Relaxed structures from a DFT study of these cases:
- bulk wurtzite AlN; stress-free
- bulk fcc Pt; stress-free
- a shorted capacitor of wurtzite AlN (0001) between Pt(111) electrodes; 10 cation planes thick, fcc Pt strained to fit the film, abrupt single-domain model

They can include metastable forms, forms that only their symmetry keeps from distorting, and reference structures, such as a clean host or a free molecule. Many lattices were held, and may come from another functional. Learned potentials proposed many of the starting structures, and made any amorphous part.

A periodic stack of film and electrode (30 Al, 30 N and 20 Pt atoms), relaxed in r2SCAN+rVV10 with its third lattice vector free:
80
Lattice="0 5.3705 0 -4.651 2.6853 0 -0.8671 2.4526 37.126" pbc="T T T"
Al -4.449 2.655 0.029
Al -1.347 2.653 0.029
N -2.895 5.342 1.817
N -1.346 2.652 1.915
N -4.45 8.027 1.915
Al -2.897 3.563 2.467
Al -4.436 6.23 2.467
Al -1.358 6.229 2.472
N -2.898 3.558 4.363
N -4.441 6.231 4.364
N -1.355 6.231 4.366
Al -1.347 2.655 4.944
Al -4.448 8.025 4.944
Al -2.898 5.339 4.963
N -1.348 2.655 6.841
N -4.449 8.025 6.841
N -2.899 5.34 6.852
Al -2.899 3.548 7.43
Al -4.451 6.235 7.431
Al -1.347 6.236 7.431
N -2.899 3.548 9.325
N -4.45 6.235 9.325
N -1.348 6.235 9.325
Al -1.349 2.654 9.911
Al -2.899 5.339 9.909
Al -4.449 8.024 9.911
N -1.351 2.654 11.806
N -2.901 5.339 11.804
N -4.451 8.024 11.805
Al -2.902 3.549 12.392
Al -4.452 6.234 12.391
Al -1.351 6.234 12.391
N -2.905 3.549 14.287
N -4.454 6.234 14.287
N -1.354 6.233 14.286
Al -1.354 2.653 14.872
Al -2.905 5.339 14.874
Al -4.455 8.024 14.874
N -1.356 2.654 16.766
N -2.906 5.34 16.77
N -4.457 8.025 16.771
Al -2.904 3.548 17.356
Al -4.459 6.233 17.356
Al -1.357 6.237 17.359
N -2.903 3.548 19.252
N -4.46 6.233 19.252
N -1.359 6.241 19.257
Al -2.91 5.337 19.838
Al -4.456 8.025 19.833
Al -1.356 2.66 19.857
N -2.907 5.334 21.732
N -4.461 8.028 21.722
N -1.352 2.661 21.775
Al -1.361 6.226 22.342
Al -2.925 3.543 22.387
Al -4.43 6.25 22.386
Pt -3.435 4.457 24.743
Pt -3.424 7.146 24.659
Pt -1.093 3.136 24.764
Pt -1.111 5.82 24.788
Pt -2.614 3.043 27.154
Pt -4.951 4.382 27.248
Pt -2.627 5.723 27.24
Pt -4.93 7.064 27.185
Pt -3.781 7.827 29.545
Pt -1.452 3.805 29.581
Pt -3.783 5.144 29.68
Pt -1.454 6.483 29.681
Pt -2.608 8.488 31.903
Pt -4.979 7.126 31.981
Pt -2.594 5.831 32.115
Pt -4.896 9.834 32.116
Pt -3.753 7.792 34.204
Pt -1.541 3.714 34.533
Pt -3.791 5.222 34.555
Pt -1.344 6.377 34.554
N -2.162 3.347 36.572
N -3.764 5.941 36.598
N -5.367 8.719 36.597
Al -3.765 7.792 36.991
